Relaxed structures from a DFT study of interstitial H near the interface of amorphous HfO2 on amorphous In3GaZn2O8

They can include metastable forms and reference structures, such as a clean host or a free molecule. Learned potentials proposed many of the starting structures, and made any amorphous part.

A periodic cell (Ga10HHf40In30O160Zn20, net moment 1 μB), relaxed in r2SCAN:
261
Lattice="11 0 0 0 11 0 0 0 26.6804" pbc="T T T"
O 4.324 5.71 0.32
In 1.721 9.247 0.292
O 5.055 10.984 0.52
Ga 0.823 4.07 0.749
O 3.475 8.239 0.719
O 10.486 5.369 0.89
In 9.608 1.819 0.959
Zn 5.039 1.859 1.086
O 0.414 7.747 1.117
O 6.971 5.283 1.429
Zn 6.897 7.384 1.434
O 7.415 9.63 1.473
O 8.85 7.322 1.563
In 9.617 9.367 1.809
O 0.543 2.604 1.9
O 0.7 10.175 1.926
O 1.921 5.019 2.012
In 4.835 9.491 1.981
In 1.823 0.942 2.092
In 3.651 6.47 2.11
Zn 7.218 0.38 2.305
In 8.861 5.252 2.323
O 3.536 2.152 2.405
Ga 0.73 6.442 2.42
O 9.228 0.383 2.48
O 6.381 2.235 2.523
Zn 5.923 4.095 2.496
O 9.101 3.184 2.743
O 5.374 7.587 2.755
O 3.121 10.392 2.973
Zn 3.005 3.769 3.341
O 2.122 7.312 3.307
O 4.571 4.998 3.484
O 5.789 10.671 3.551
O 10.503 5.87 3.664
Zn 4.288 0.876 3.793
In 1.555 9.215 3.78
O 10.273 9.056 3.9
Zn 7.738 2.402 3.96
In 10.946 3.419 3.964
O 0.692 1.284 4.211
O 7.868 5.615 4.216
In 9.961 0.108 4.522
In 5.75 6.571 4.664
In 9.231 7.355 4.688
O 8.014 0.671 4.945
O 1.83 3.833 4.869
O 7.266 8.069 4.909
In 6.643 9.927 5.348
O 3.52 1.393 5.43
O 9.757 3.663 5.642
O 7.021 3.078 5.653
Ga 8.048 4.643 5.833
O 3.855 6.884 5.752
O 1.869 9.158 5.843
In 1.548 1.409 6.177
In 2.59 5.249 6.225
O 6.279 5.465 6.345
O 4.738 9.712 6.375
O 10.731 0.113 6.511
O 9.863 8.007 6.557
Ga 3.397 8.43 6.62
Ga 4.233 0.44 6.84
Zn 5.454 3.573 6.835
In 7.616 1.439 6.947
Zn 0.301 9.224 6.97
O 7.473 10.366 7.222
O 5.55 1.567 7.409
O 8.77 5.375 7.416
O 0.966 5.592 7.428
O 3.771 4.172 7.503
In 10.518 4.039 7.658
O 2.7 0.422 7.833
O 0.83 2.362 7.931
Ga 9.088 7.121 7.923
O 9.047 2.35 8.094
Zn 6.414 6.045 8.137
O 2.964 8.107 8.442
In 10.323 0.615 8.54
O 6.324 4.063 8.778
O 7.492 7.599 8.754
O 0.517 9.775 8.873
Zn 1.344 6.699 8.972
In 7.013 9.727 9.114
O 10.343 7.052 9.274
Zn 5.382 1.318 9.401
Zn 2.099 2.074 9.366
In 2.625 9.994 9.426
In 4.324 4.452 9.538
O 4.889 10.394 9.615
O 7.246 1.158 9.708
O 9.063 10.045 9.732
In 7.988 3.358 9.75
O 10.005 4.292 9.794
O 5.298 6.405 9.752
O 3.974 2.454 9.907
O 2.639 5.64 10.161
Ga 10.5 8.81 10.258
O 10.421 1.247 10.494
In 3.684 7.401 10.571
O 2.284 0.54 10.743
O 1.257 7.9 10.729
Ga 9.753 5.949 10.79
In 6.953 7.096 11.019
In 8.531 0.578 11.237
O 1.63 3.029 11.194
O 7.958 5.289 11.171
O 6.586 9.132 11.171
O 9.121 7.692 11.34
In 10.582 3.087 11.564
O 3.449 9.152 11.601
Ga 5.068 10.142 11.583
Zn 0.73 0.418 11.829
O 8.468 2.708 11.756
In 3.538 1.96 11.951
O 4.029 4.094 12.084
In 2.031 4.872 12.059
O 10.812 9.714 12.058
O 10.85 5.28 12.178
O 5.397 0.904 12.253
O 5.271 6.814 12.477
In 1.374 8.385 12.761
Zn 8.05 4.242 12.89
O 10.786 1.564 13.119
In 9.121 8.822 13.102
O 8.089 10.744 13.057
Ga 5.002 5.14 13.193
O 2.292 6.516 13.388
O 2.569 1.032 13.585
O 5.137 9.868 13.667
O 6.388 4.115 13.785
O 10.683 7.587 13.908
Zn 5.795 8.053 13.924
O 1.214 3.972 13.989
O 7.66 7.738 14.032
Hf 6.315 0.417 14.211
O 9.205 4.693 14.375
Hf 0.038 5.678 14.355
Zn 3.311 10.4 14.36
Zn 9.679 0.766 14.567
Hf 1.127 2.081 14.669
O 2.211 8.799 14.692
O 4.309 5.297 14.947
O 5.171 1.926 15.097
O 0.396 0.005 15.318
Hf 3.129 6.959 15.256
O 8.035 0.42 15.411
Zn 8.239 6.684 15.47
O 10.34 2.437 15.627
Hf 5.777 3.893 15.749
O 4.891 7.965 15.668
O 1.525 6.022 15.967
O 2.399 2.353 16.236
O 9.98 5.965 16.236
O 5.785 10.733 16.156
O 3.026 10.707 16.335
O 7.457 2.807 16.368
Hf 9.206 3.891 16.366
O 6.952 5.434 16.364
Hf 1.157 9.841 16.661
Hf 4.31 1.18 16.85
O 7.693 7.927 17.021
H 3.302 8.909 16.998
Hf 5.882 8.911 17.177
Hf 7.807 0.922 17.321
O 4.601 3.404 17.327
O 2.749 8.162 17.311
O 10.844 8.249 17.396
O 0.101 4.09 17.564
O 9.569 10.664 17.618
Hf 0.451 6.27 17.684
Hf 2.023 3.304 17.918
O 8.652 4.651 18.191
O 5.943 1.278 18.294
O 9.209 2.042 18.296
Hf 7.103 6.015 18.336
Hf 9.06 8.811 18.335
O 5.375 7.407 18.448
O 4.567 9.909 18.515
O 7.281 10.053 18.491
O 1.255 10.717 18.479
O 3.35 1.869 18.68
O 2.127 5.196 18.685
O 0.869 2.16 19.138
Hf 10.469 0.557 19.266
O 5.995 4.794 19.3
Hf 5.236 2.995 19.437
Hf 10.036 3.653 19.446
O 10.658 5.855 19.546
O 8.373 7.187 19.481
Hf 3.692 8.178 19.466
O 1.547 7.729 19.765
O 10.019 9.489 19.999
Hf 5.92 10.736 20.021
Hf 2.49 0.686 20.115
O 6.819 2.404 20.497
Hf 1.543 5.789 20.645
O 3.668 6.53 20.634
O 4.515 1.029 20.727
O 9.813 1.949 20.739
O 8.685 4.495 20.71
O 2.733 9.732 20.747
O 5.091 9.05 20.92
O 0.632 0.184 21.024
O 0.479 4 21.047
O 4.295 3.684 21.129
Hf 9.29 6.33 21.175
Hf 0.718 9.069 21.201
O 7.354 10.638 21.362
O 2.295 1.936 21.727
O 0.111 6.982 21.874
Hf 7.497 3.451 21.992
Hf 0.311 2.155 22.113
O 8.022 7.603 22.087
Hf 4.412 5.486 22.232
O 6.423 5.176 22.383
O 2.272 5.65 22.527
Hf 3.917 9.141 22.633
Hf 4.152 2.146 22.662
Hf 8.219 9.517 22.666
O 1.98 8.562 22.824
O 10.232 9.383 22.797
O 4.187 0.042 23.126
O 8.868 5.356 23.073
O 6.191 2.34 23.244
O 8.905 2.604 23.282
O 4.822 7.359 23.264
O 4.031 4.041 23.616
O 0.603 0.671 23.736
O 0.443 3.253 23.826
Hf 7.258 6.575 23.812
Hf 1.352 6.865 23.838
O 8.621 10.912 24.242
O 7.282 8.636 24.259
O 3.221 1.845 24.573
Hf 9.724 4.197 24.56
Hf 7.523 1.686 24.688
Hf 10.511 10.235 24.703
O 6.132 0.172 24.924
O 10.934 5.899 24.899
O 3.772 9.188 24.851
O 5.754 5.77 24.995
O 2.808 6.289 25.036
O 0.596 8.492 25.241
Hf 4.121 0.117 25.283
Hf 1.173 1.87 25.298
O 8.033 3.498 25.489
O 8.411 6.238 25.48
Hf 3.854 4.279 25.594
Hf 4.488 7.359 25.606
Hf 7.281 9.874 26.083
O 10.835 0.541 26.212
O 10.588 3.096 26.188
O 9.288 9.131 26.208
O 5.29 3.107 26.332
O 2.154 3.508 26.284
Zn 6.742 4.657 26.315
Hf 10.031 7.101 26.355
O 2.374 0.294 26.497
O 6.056 8.257 26.54
O 7.927 0.943 26.632

A periodic cell (Ga10HHf40In30O160Zn20, charge -1), relaxed in r2SCAN:
261
Lattice="11 0 0 0 11 0 0 0 26.6804" pbc="T T T"
O 4.329 5.714 0.304
In 1.728 9.263 0.305
O 5.034 10.973 0.479
Ga 0.829 4.067 0.736
O 3.489 8.245 0.692
O 10.49 5.369 0.874
In 9.606 1.823 0.956
Zn 5.024 1.842 1.067
O 0.42 7.751 1.108
O 6.972 5.281 1.414
Zn 6.901 7.388 1.425
O 8.852 7.322 1.539
O 7.415 9.642 1.459
In 9.626 9.364 1.813
O 0.528 2.616 1.894
O 0.711 10.185 1.927
O 1.933 5.021 1.99
In 4.834 9.505 1.979
In 3.668 6.471 2.1
In 1.78 0.964 2.235
Zn 7.235 0.369 2.343
In 8.862 5.258 2.315
O 3.527 2.153 2.401
Ga 0.742 6.442 2.408
O 9.24 0.381 2.478
O 6.359 2.213 2.523
Zn 5.929 4.083 2.481
O 9.087 3.189 2.735
O 5.385 7.595 2.738
O 3.128 10.395 2.99
Zn 3.013 3.781 3.344
O 2.137 7.309 3.292
O 4.584 5.001 3.471
O 5.798 10.658 3.558
O 10.519 5.853 3.653
Zn 4.325 0.897 3.788
In 1.57 9.201 3.808
O 10.286 9.045 3.898
Zn 7.734 2.408 3.957
In 10.936 3.46 3.972
O 0.692 1.308 4.219
O 7.878 5.616 4.214
In 9.972 0.098 4.539
In 5.762 6.571 4.66
In 9.245 7.354 4.704
O 8.021 0.674 4.944
O 1.839 3.83 4.879
O 7.274 8.066 4.92
O 3.538 1.398 5.425
In 6.657 9.924 5.369
O 7.03 3.083 5.654
O 9.763 3.683 5.665
Ga 8.057 4.651 5.841
O 3.874 6.885 5.759
O 1.891 9.141 5.871
In 1.565 1.457 6.188
In 2.601 5.253 6.232
O 6.291 5.465 6.35
O 4.757 9.718 6.404
O 10.761 0.131 6.526
O 9.882 8.024 6.57
Ga 3.425 8.425 6.641
Ga 4.249 0.452 6.84
Zn 5.467 3.576 6.839
In 7.637 1.45 6.946
Zn 0.323 9.24 6.99
O 7.503 10.377 7.239
O 5.569 1.572 7.426
O 8.773 5.39 7.435
O 0.982 5.6 7.447
O 3.779 4.162 7.509
In 10.527 4.052 7.681
O 2.721 0.456 7.846
Ga 9.109 7.136 7.935
O 0.843 2.378 7.961
O 9.057 2.355 8.115
Zn 6.451 6.046 8.14
O 2.987 8.115 8.471
In 10.342 0.627 8.557
O 6.347 4.064 8.79
O 7.513 7.614 8.769
O 0.542 9.784 8.903
Zn 1.366 6.703 8.99
In 7.039 9.745 9.132
O 10.363 7.059 9.289
Zn 5.398 1.328 9.411
Zn 2.122 2.097 9.391
In 2.649 10.023 9.425
In 4.345 4.463 9.533
O 4.892 10.403 9.64
O 7.26 1.161 9.747
O 5.319 6.411 9.746
In 8.008 3.359 9.776
O 10.03 4.289 9.819
O 9.09 10.05 9.765
O 4 2.47 9.941
O 2.67 5.647 10.182
Ga 10.528 8.808 10.284
O 10.442 1.254 10.521
In 3.711 7.425 10.564
O 2.312 0.548 10.774
Ga 9.781 5.951 10.801
O 1.27 7.878 10.764
In 6.975 7.101 11.006
O 1.653 3.033 11.218
O 7.983 5.296 11.177
O 6.592 9.132 11.179
In 8.555 0.583 11.264
O 9.142 7.694 11.362
In 10.611 3.087 11.604
Ga 5.076 10.143 11.596
O 3.456 9.151 11.652
Zn 0.745 0.404 11.83
O 8.499 2.716 11.797
In 3.559 1.968 11.982
O 4.025 4.098 12.143
In 2.044 4.894 12.073
O 10.846 9.703 12.091
O 10.866 5.287 12.197
O 5.42 0.904 12.268
O 5.27 6.838 12.459
In 1.415 8.381 12.796
Zn 8.111 4.282 12.905
In 9.149 8.816 13.125
O 8.09 10.724 13.067
O 10.819 1.522 13.159
Ga 4.989 5.187 13.209
O 2.246 6.508 13.485
O 2.643 1.012 13.649
O 5.179 9.867 13.689
O 6.432 4.218 13.762
Zn 5.82 8.038 13.912
O 1.224 3.934 13.958
O 10.712 7.603 13.959
O 7.687 7.742 14.07
Hf 6.362 0.421 14.194
O 9.257 4.694 14.415
Hf 0.098 5.685 14.391
Zn 3.385 10.377 14.413
Zn 9.757 0.74 14.661
Hf 1.172 2.077 14.668
O 2.245 8.809 14.77
O 5.255 1.999 15.037
O 4.346 5.343 14.982
O 8.067 0.442 15.418
Hf 3.115 6.965 15.395
O 0.456 10.958 15.393
Zn 8.354 6.714 15.497
O 10.421 2.431 15.678
Hf 5.869 3.975 15.71
O 4.896 7.981 15.652
O 1.542 5.834 15.983
O 2.474 2.426 16.213
O 5.798 10.783 16.165
O 7.516 2.849 16.35
O 10.055 6.003 16.28
Hf 9.289 3.918 16.396
O 6.985 5.506 16.365
O 3.109 10.758 16.437
Hf 1.28 9.74 16.657
Hf 4.358 1.369 16.769
O 7.696 7.963 17.011
Hf 5.896 8.895 17.117
Hf 7.786 0.967 17.315
O 4.71 3.447 17.297
O 2.521 7.835 17.351
O 10.806 8.32 17.4
O 0.108 4.11 17.616
H 3.782 10.196 17.624
Hf 0.641 6.436 17.725
O 9.462 10.697 17.671
Hf 1.977 3.336 17.907
O 8.625 4.654 18.196
O 5.915 1.3 18.275
O 9.218 2.075 18.284
Hf 7.106 6.021 18.345
O 5.338 7.438 18.402
Hf 9.036 8.828 18.35
O 4.379 9.892 18.403
O 7.189 10.038 18.524
O 1.262 10.676 18.474
O 3.354 1.935 18.658
O 2.187 5.162 18.762
O 0.879 2.135 19.127
Hf 10.468 0.565 19.249
O 5.979 4.835 19.335
Hf 3.557 8.091 19.34
Hf 5.222 3.024 19.423
Hf 10.027 3.671 19.444
O 10.663 5.85 19.524
O 8.357 7.195 19.481
O 1.454 7.678 19.733
O 9.99 9.498 20.017
Hf 2.484 0.695 20.076
Hf 5.97 10.785 20.071
O 6.801 2.388 20.475
O 3.633 6.585 20.648
O 4.491 1.042 20.69
O 9.809 1.934 20.726
O 8.669 4.498 20.703
Hf 1.51 5.746 20.677
O 2.712 9.688 20.667
O 5.099 9.116 20.806
O 0.639 0.174 21.011
O 4.279 3.695 21.116
O 0.455 3.987 21.055
Hf 9.293 6.328 21.161
Hf 0.707 9.067 21.192
O 7.358 10.712 21.419
O 2.284 1.933 21.703
O 0.104 6.968 21.889
Hf 7.493 3.437 21.979
Hf 0.298 2.127 22.117
O 8.027 7.61 22.067
Hf 4.418 5.489 22.219
O 6.427 5.157 22.375
O 2.275 5.637 22.537
Hf 3.936 9.117 22.543
Hf 4.142 2.146 22.64
Hf 8.24 9.517 22.664
O 1.992 8.556 22.784
O 10.248 9.377 22.795
O 4.186 0.019 23.063
O 8.876 5.359 23.058
O 6.187 2.328 23.217
O 4.871 7.36 23.191
O 8.912 2.596 23.255
O 4.047 4.045 23.603
O 0.598 0.667 23.725
O 0.449 3.243 23.812
Hf 7.265 6.573 23.796
Hf 1.359 6.878 23.84
O 7.311 8.637 24.243
O 8.64 10.911 24.23
O 3.233 1.835 24.532
Hf 9.737 4.192 24.544
Hf 7.529 1.677 24.669
Hf 10.522 10.229 24.714
O 3.806 9.158 24.778
O 6.143 0.162 24.892
O 10.946 5.894 24.889
O 5.758 5.778 24.976
O 2.828 6.295 25.012
Hf 4.119 0.086 25.226
O 0.607 8.485 25.229
Hf 1.188 1.851 25.299
O 8.027 3.504 25.447
O 8.419 6.241 25.461
Hf 3.861 4.284 25.583
Hf 4.5 7.369 25.598
Hf 7.29 9.881 26.076
O 10.828 0.542 26.208
O 10.591 3.093 26.172
O 9.295 9.131 26.198
O 5.29 3.112 26.325
O 2.161 3.502 26.263
Zn 6.747 4.656 26.301
Hf 10.036 7.098 26.346
O 2.361 0.242 26.371
O 6.079 8.251 26.512
O 7.93 0.951 26.604

A periodic cell (Ga10HHf40In30O160Zn20, charge -1), relaxed in r2SCAN:
261
Lattice="11 0 0 0 11 0 0 0 26.6804" pbc="T T T"
O 4.331 5.703 0.312
In 1.734 9.251 0.296
O 5.065 10.968 0.488
Ga 0.826 4.07 0.742
O 3.486 8.234 0.707
O 10.483 5.363 0.871
In 9.607 1.819 0.952
Zn 5.046 1.841 1.07
O 0.428 7.737 1.111
O 6.973 5.273 1.421
Zn 6.903 7.375 1.421
O 8.855 7.319 1.546
O 7.418 9.635 1.466
In 9.624 9.363 1.807
O 0.536 2.606 1.886
O 0.709 10.173 1.917
O 1.926 5.017 2.004
In 4.845 9.49 1.973
In 1.808 0.949 2.14
In 3.662 6.464 2.103
Zn 7.234 0.362 2.345
In 8.866 5.252 2.312
O 3.538 2.15 2.389
Ga 0.744 6.443 2.422
O 9.241 0.38 2.474
O 6.372 2.215 2.521
Zn 5.928 4.082 2.493
O 9.097 3.183 2.73
O 5.387 7.583 2.741
O 3.132 10.391 2.966
Zn 3.009 3.764 3.342
O 2.138 7.309 3.306
O 4.575 4.992 3.477
O 5.795 10.651 3.559
O 10.515 5.851 3.657
Zn 4.313 0.883 3.777
In 1.57 9.213 3.789
Zn 7.746 2.397 3.946
O 10.284 9.043 3.892
In 10.938 3.43 3.962
O 0.703 1.288 4.2
O 7.875 5.611 4.204
In 9.98 0.096 4.528
In 5.756 6.567 4.654
In 9.243 7.351 4.694
O 8.024 0.661 4.934
O 1.831 3.813 4.876
O 7.273 8.055 4.934
O 3.541 1.407 5.414
In 6.657 9.917 5.366
O 7.027 3.072 5.636
O 9.757 3.665 5.656
Ga 8.054 4.641 5.823
O 3.87 6.881 5.757
O 1.887 9.154 5.854
In 1.561 1.463 6.17
In 2.584 5.255 6.213
O 6.28 5.445 6.33
O 4.752 9.717 6.393
O 10.751 0.135 6.521
O 9.882 8.021 6.56
Ga 3.416 8.427 6.622
Ga 4.245 0.452 6.822
Zn 5.456 3.563 6.804
In 7.638 1.442 6.925
Zn 0.315 9.246 6.97
O 7.497 10.374 7.241
O 5.569 1.567 7.414
O 8.762 5.392 7.416
O 0.968 5.589 7.437
O 3.765 4.144 7.473
In 10.508 4.043 7.677
O 2.716 0.462 7.827
O 0.827 2.373 7.948
Ga 9.102 7.136 7.921
O 9.036 2.344 8.119
Zn 6.455 6.036 8.111
O 2.972 8.119 8.451
In 10.332 0.626 8.556
O 6.342 4.058 8.775
O 7.503 7.615 8.757
O 0.523 9.776 8.889
Zn 1.343 6.687 8.978
In 7.033 9.758 9.142
O 10.341 7.049 9.285
Zn 5.389 1.33 9.39
Zn 2.106 2.099 9.376
In 2.628 10.027 9.395
In 4.334 4.467 9.483
O 4.883 10.402 9.631
O 5.302 6.413 9.704
O 7.24 1.133 9.775
In 7.987 3.339 9.781
O 10.003 4.278 9.814
O 9.075 10.04 9.779
O 3.995 2.48 9.923
O 2.666 5.632 10.162
Ga 10.516 8.8 10.273
O 10.43 1.246 10.523
In 3.692 7.425 10.52
O 2.304 0.545 10.747
O 1.266 7.855 10.738
Ga 9.755 5.936 10.796
In 6.966 7.079 10.948
O 1.628 3.033 11.187
O 7.959 5.277 11.19
O 6.552 9.103 11.204
In 8.556 0.573 11.291
O 9.122 7.681 11.358
In 10.589 3.076 11.613
O 3.443 9.135 11.645
Ga 5.045 10.145 11.572
Zn 0.751 0.413 11.844
O 8.475 2.705 11.799
In 3.55 1.986 11.949
In 2.026 4.882 12.05
O 10.855 9.693 12.07
O 3.998 4.089 12.18
O 10.846 5.276 12.185
O 5.378 0.872 12.301
O 5.277 6.79 12.438
In 1.416 8.352 12.767
Zn 8.066 4.255 12.925
In 9.17 8.807 13.121
O 8.069 10.693 13.085
O 10.776 1.509 13.165
Ga 4.986 5.163 13.236
O 2.23 6.469 13.47
O 2.55 1.063 13.554
Zn 5.92 8.055 13.742
O 5.12 9.838 13.741
O 6.393 4.156 13.805
O 1.188 3.923 13.95
O 10.724 7.591 13.937
O 7.724 7.761 14.117
Hf 6.338 0.402 14.23
Zn 3.243 10.462 14.286
O 9.239 4.664 14.413
Hf 0.057 5.666 14.369
Zn 9.75 0.692 14.679
Hf 1.129 2.083 14.69
O 2.296 8.774 14.704
O 4.369 5.399 15.016
O 5.238 1.942 15.114
H 4.63 8.963 15.254
O 8.044 0.49 15.432
Hf 3.051 6.916 15.372
O 0.454 10.915 15.378
Zn 8.325 6.738 15.565
O 4.894 8.102 15.638
O 10.388 2.408 15.692
Hf 5.842 3.931 15.774
O 1.516 5.808 15.956
O 2.445 2.38 16.222
O 5.81 10.719 16.173
O 10.043 6.002 16.268
O 3.111 10.738 16.281
O 7.505 2.872 16.401
Hf 9.293 3.923 16.411
O 6.957 5.502 16.379
Hf 1.362 9.749 16.666
Hf 4.333 1.226 16.844
O 7.68 7.964 17.081
Hf 7.813 0.996 17.346
O 4.634 3.44 17.325
O 2.508 7.83 17.305
Hf 5.909 9.008 17.33
O 10.822 8.313 17.398
O 0.139 4.114 17.607
Hf 0.648 6.434 17.72
O 9.48 10.709 17.679
Hf 2.031 3.334 17.907
O 8.648 4.68 18.203
O 5.95 1.304 18.29
O 9.247 2.098 18.288
Hf 7.116 6.033 18.351
O 5.296 7.401 18.384
Hf 9.085 8.826 18.357
O 1.302 10.683 18.471
O 4.515 9.932 18.564
O 7.243 10.056 18.574
O 3.37 1.893 18.67
O 2.197 5.184 18.751
O 0.909 2.147 19.124
Hf 10.5 0.579 19.248
O 5.987 4.835 19.323
Hf 3.582 8.159 19.346
Hf 5.236 3.025 19.435
Hf 10.065 3.688 19.447
O 10.683 5.872 19.52
O 8.367 7.207 19.505
O 1.477 7.715 19.731
O 10.025 9.507 20.017
Hf 2.513 0.679 20.091
Hf 5.929 10.757 20.102
O 6.823 2.434 20.488
O 4.517 1.068 20.73
O 9.842 1.947 20.722
O 8.7 4.505 20.708
Hf 1.536 5.777 20.665
O 3.641 6.624 20.658
O 2.737 9.7 20.716
O 5.14 9.086 20.94
O 0.659 0.182 21.011
O 4.277 3.711 21.115
O 0.486 4.004 21.05
Hf 9.302 6.34 21.168
Hf 0.719 9.077 21.209
O 7.38 10.71 21.418
O 2.301 1.937 21.71
O 0.114 6.98 21.886
Hf 7.505 3.47 21.994
Hf 0.324 2.141 22.113
O 8.04 7.61 22.092
Hf 4.416 5.507 22.211
O 6.424 5.188 22.372
O 2.28 5.646 22.536
Hf 3.933 9.126 22.597
Hf 4.15 2.163 22.654
Hf 8.232 9.525 22.672
O 1.984 8.561 22.814
O 10.246 9.389 22.799
O 4.174 0.038 23.099
O 8.864 5.35 23.066
O 6.194 2.35 23.227
O 8.916 2.601 23.266
O 4.84 7.352 23.26
O 4.048 4.061 23.604
O 0.609 0.671 23.731
O 0.455 3.252 23.815
Hf 7.263 6.581 23.81
Hf 1.361 6.872 23.843
O 8.638 10.914 24.241
O 7.29 8.644 24.256
Hf 9.736 4.194 24.549
O 3.233 1.857 24.556
Hf 7.53 1.685 24.671
Hf 10.521 10.233 24.712
O 3.793 9.178 24.827
O 6.139 0.173 24.895
O 10.94 5.898 24.888
O 5.766 5.769 24.994
O 2.815 6.291 25.035
O 0.604 8.489 25.239
Hf 4.124 0.109 25.252
Hf 1.184 1.865 25.299
O 8.034 3.503 25.463
O 8.419 6.248 25.469
Hf 3.862 4.277 25.584
Hf 4.498 7.359 25.6
Hf 7.281 9.885 26.082
O 10.84 0.542 26.211
O 10.591 3.09 26.172
O 9.292 9.133 26.202
O 5.294 3.1 26.319
O 2.157 3.513 26.27
Zn 6.744 4.645 26.31
O 2.378 0.281 26.446
Hf 10.038 7.101 26.35
O 6.069 8.252 26.529
O 7.93 0.95 26.61
